Relaxed structures: Fm-3m Ag(100) on I4/mmm Ba4Sb2O(001)

13 cells of Ag(100) on 4 of Ba4Sb2O(001), with [05-1] along [010]; the film is strained by +0.9% and +0.9% in the plane and −1.3% along its normal. The learned potential PET-MAD placed the film on the substrate, for up to three pairs of terminations. DFT then relaxed up to 6 Å on each side of the interface, with the rest of the substrate held and the rest of the film rigid, and the same atoms of each slab alone.

The interface (Ag78Ba48O12Sb24), relaxed in r2SCAN+rVV10:
162
Lattice="10.5025 0 0 0 10.5025 0 0 0 50.4" pbc="T T F"
Ba 0 0.003 6.755
Ba 5.251 0.003 6.755
Ba 0 5.254 6.755
Ba 5.251 5.254 6.755
Sb 2.627 2.626 7.322
Sb 7.878 2.626 7.322
Sb 2.627 7.878 7.322
Sb 7.878 7.878 7.322
O 0.005 0.003 9.39
O 5.257 0.003 9.39
O 0.005 5.254 9.39
O 5.257 5.254 9.39
Ba 2.623 0 9.739
Ba 7.874 0 9.739
Ba 0.003 2.629 9.742
Ba 5.254 2.629 9.742
Ba 2.623 5.251 9.739
Ba 7.874 5.251 9.739
Ba 0.003 7.88 9.742
Ba 5.254 7.88 9.742
Sb 2.626 2.626 12.376
Sb 7.877 2.626 12.376
Sb 2.626 7.877 12.376
Sb 7.877 7.877 12.376
Ba 0 0 12.976
Ba 5.251 0 12.976
Ba 0 5.251 12.976
Ba 5.251 5.251 12.976
Ba 2.626 2.626 15.875
Ba 7.877 2.626 15.875
Ba 2.626 7.877 15.875
Ba 7.877 7.877 15.875
Sb 0 0 16.475
Sb 5.251 0 16.475
Sb 0 5.251 16.475
Sb 5.251 5.251 16.475
Ba 2.626 0 18.983
Ba 7.877 0 18.983
Ba 0 2.626 18.983
O 2.626 2.626 18.983
Ba 5.251 2.626 18.983
O 7.877 2.626 18.983
Ba 2.626 5.251 18.983
Ba 7.877 5.251 18.983
Ba 0 7.877 18.983
O 2.626 7.877 18.983
Ba 5.251 7.877 18.983
O 7.877 7.877 18.983
Sb 0 0 21.491
Sb 5.251 0 21.491
Sb 0 5.251 21.491
Sb 5.251 5.251 21.491
Ba 2.626 2.626 22.091
Ba 7.877 2.626 22.091
Ba 2.626 7.877 22.091
Ba 7.877 7.877 22.091
Ba 0 0 24.99
Ba 5.251 0 24.99
Ba 0 5.251 24.99
Ba 5.251 5.251 24.99
Sb 2.626 2.626 25.59
Sb 7.877 2.626 25.59
Sb 2.626 7.877 25.59
Sb 7.877 7.877 25.59
Ba 7.879 0.001 28.044
O 0.01 0 28.066
Ba 2.628 0.001 28.098
O 5.247 0.008 28.069
Ba 5.243 2.63 28.098
Ba 10.499 2.622 28.097
O 0.01 5.242 28.093
Ba 2.624 5.248 28.12
O 5.239 5.25 28.095
Ba 7.876 5.247 28.086
Ba 0.011 7.871 28.075
Ba 5.251 7.878 28.075
Sb 7.891 7.876 30.529
Sb 7.865 2.628 30.622
Sb 2.644 7.892 30.708
Sb 2.605 2.607 30.779
Ba 10.494 5.249 31.037
Ba 5.259 5.273 31.037
Ba 5.297 10.491 31.008
Ba 10.467 10.489 31.007
Ag 7.357 1.765 33.433
Ag 8.123 8.273 33.392
Ag 3.23 1.004 33.547
Ag 0.845 2.606 33.513
Ag 4.109 7.482 33.51
Ag 1.697 9.008 33.532
Ag 2.499 5.023 33.602
Ag 4.91 3.335 33.683
Ag 8.868 4.187 33.669
Ag 6.576 5.872 33.803
Ag 0.027 6.702 33.802
Ag 9.71 0.162 33.898
Ag 5.744 9.843 33.898
Ag 1.305 0.584 35.61
Ag 5.293 1.398 35.641
Ag 9.345 2.231 35.648
Ag 2.86 2.998 35.624
Ag 6.907 3.765 35.65
Ag 0.466 4.591 35.586
Ag 4.479 5.428 35.594
Ag 2.112 7.038 35.63
Ag 3.636 9.467 35.62
Ag 8.548 6.248 35.684
Ag 6.108 7.829 35.687
Ag 10.159 8.656 35.685
Ag 7.724 10.277 35.703
Ag 9.768 0.189 37.643
Ag 3.284 0.986 37.635
Ag 7.321 1.792 37.642
Ag 0.865 2.601 37.629
Ag 4.886 3.414 37.634
Ag 8.947 4.218 37.639
Ag 2.475 5.016 37.626
Ag 6.503 5.809 37.641
Ag 0.074 6.617 37.638
Ag 4.088 7.438 37.634
Ag 8.133 8.251 37.647
Ag 1.671 9.06 37.639
Ag 5.684 9.871 37.644
Ag 1.264 0.577 39.638
Ag 5.304 1.385 39.638
Ag 9.343 2.193 39.638
Ag 2.88 3.001 39.638
Ag 6.92 3.808 39.638
Ag 0.456 4.616 39.638
Ag 4.496 5.424 39.638
Ag 8.535 6.232 39.638
Ag 2.072 7.04 39.638
Ag 6.112 7.848 39.638
Ag 10.151 8.656 39.638
Ag 3.688 9.464 39.638
Ag 7.727 10.271 39.638
Ag 9.743 0.171 41.663
Ag 3.28 0.979 41.663
Ag 7.32 1.787 41.663
Ag 0.857 2.595 41.663
Ag 4.896 3.403 41.663
Ag 8.936 4.211 41.663
Ag 2.473 5.019 41.663
Ag 6.512 5.826 41.663
Ag 0.049 6.634 41.663
Ag 4.088 7.442 41.663
Ag 8.128 8.25 41.663
Ag 1.665 9.058 41.663
Ag 5.704 9.866 41.663
Ag 1.26 0.577 43.642
Ag 5.3 1.385 43.642
Ag 9.339 2.193 43.642
Ag 2.876 3.001 43.642
Ag 6.915 3.809 43.642
Ag 0.452 4.617 43.642
Ag 4.492 5.425 43.642
Ag 8.531 6.232 43.642
Ag 2.068 7.04 43.642
Ag 6.108 7.848 43.642
Ag 10.147 8.656 43.642
Ag 3.684 9.464 43.642
Ag 7.723 10.272 43.642

The strained slab of Fm-3m Ag(100) alone (Ag78), relaxed in r2SCAN+rVV10:
78
Lattice="10.5025 0 0 0 10.5025 0 0 0 23.04" pbc="T T F"
Ag 9.746 0.174 6.566
Ag 3.283 0.982 6.566
Ag 7.322 1.789 6.566
Ag 0.859 2.597 6.566
Ag 4.898 3.405 6.566
Ag 8.938 4.213 6.566
Ag 2.475 5.021 6.566
Ag 6.514 5.829 6.566
Ag 0.051 6.637 6.566
Ag 4.09 7.445 6.566
Ag 8.13 8.252 6.566
Ag 1.667 9.06 6.566
Ag 5.706 9.868 6.566
Ag 1.263 0.577 8.531
Ag 5.303 1.385 8.531
Ag 9.342 2.193 8.531
Ag 2.879 3.001 8.531
Ag 6.918 3.808 8.531
Ag 0.455 4.616 8.531
Ag 4.495 5.424 8.531
Ag 8.534 6.232 8.531
Ag 2.071 7.04 8.531
Ag 6.11 7.848 8.531
Ag 10.15 8.656 8.531
Ag 3.687 9.464 8.531
Ag 7.726 10.272 8.531
Ag 9.747 0.172 10.525
Ag 3.284 0.98 10.525
Ag 7.323 1.788 10.525
Ag 0.86 2.596 10.525
Ag 4.899 3.404 10.525
Ag 8.939 4.212 10.525
Ag 2.476 5.02 10.525
Ag 6.515 5.828 10.525
Ag 0.052 6.636 10.525
Ag 4.091 7.444 10.525
Ag 8.131 8.251 10.525
Ag 1.668 9.059 10.525
Ag 5.707 9.867 10.525
Ag 1.265 0.576 12.528
Ag 5.304 1.384 12.528
Ag 9.344 2.192 12.528
Ag 2.881 3 12.528
Ag 6.92 3.808 12.528
Ag 0.457 4.616 12.528
Ag 4.496 5.423 12.528
Ag 8.536 6.231 12.528
Ag 2.073 7.039 12.528
Ag 6.112 7.847 12.528
Ag 10.152 8.655 12.528
Ag 3.688 9.463 12.528
Ag 7.728 10.271 12.528
Ag 9.744 0.171 14.552
Ag 3.281 0.978 14.552
Ag 7.32 1.786 14.552
Ag 0.857 2.594 14.552
Ag 4.897 3.402 14.552
Ag 8.936 4.21 14.552
Ag 2.473 5.018 14.552
Ag 6.512 5.826 14.552
Ag 0.049 6.634 14.552
Ag 4.089 7.441 14.552
Ag 8.128 8.249 14.552
Ag 1.665 9.057 14.552
Ag 5.705 9.865 14.552
Ag 1.261 0.576 16.532
Ag 5.3 1.384 16.532
Ag 9.339 2.192 16.532
Ag 2.876 3 16.532
Ag 6.916 3.808 16.532
Ag 0.453 4.616 16.532
Ag 4.492 5.424 16.532
Ag 8.532 6.232 16.532
Ag 2.068 7.04 16.532
Ag 6.108 7.847 16.532
Ag 10.147 8.655 16.532
Ag 3.684 9.463 16.532
Ag 7.724 10.271 16.532
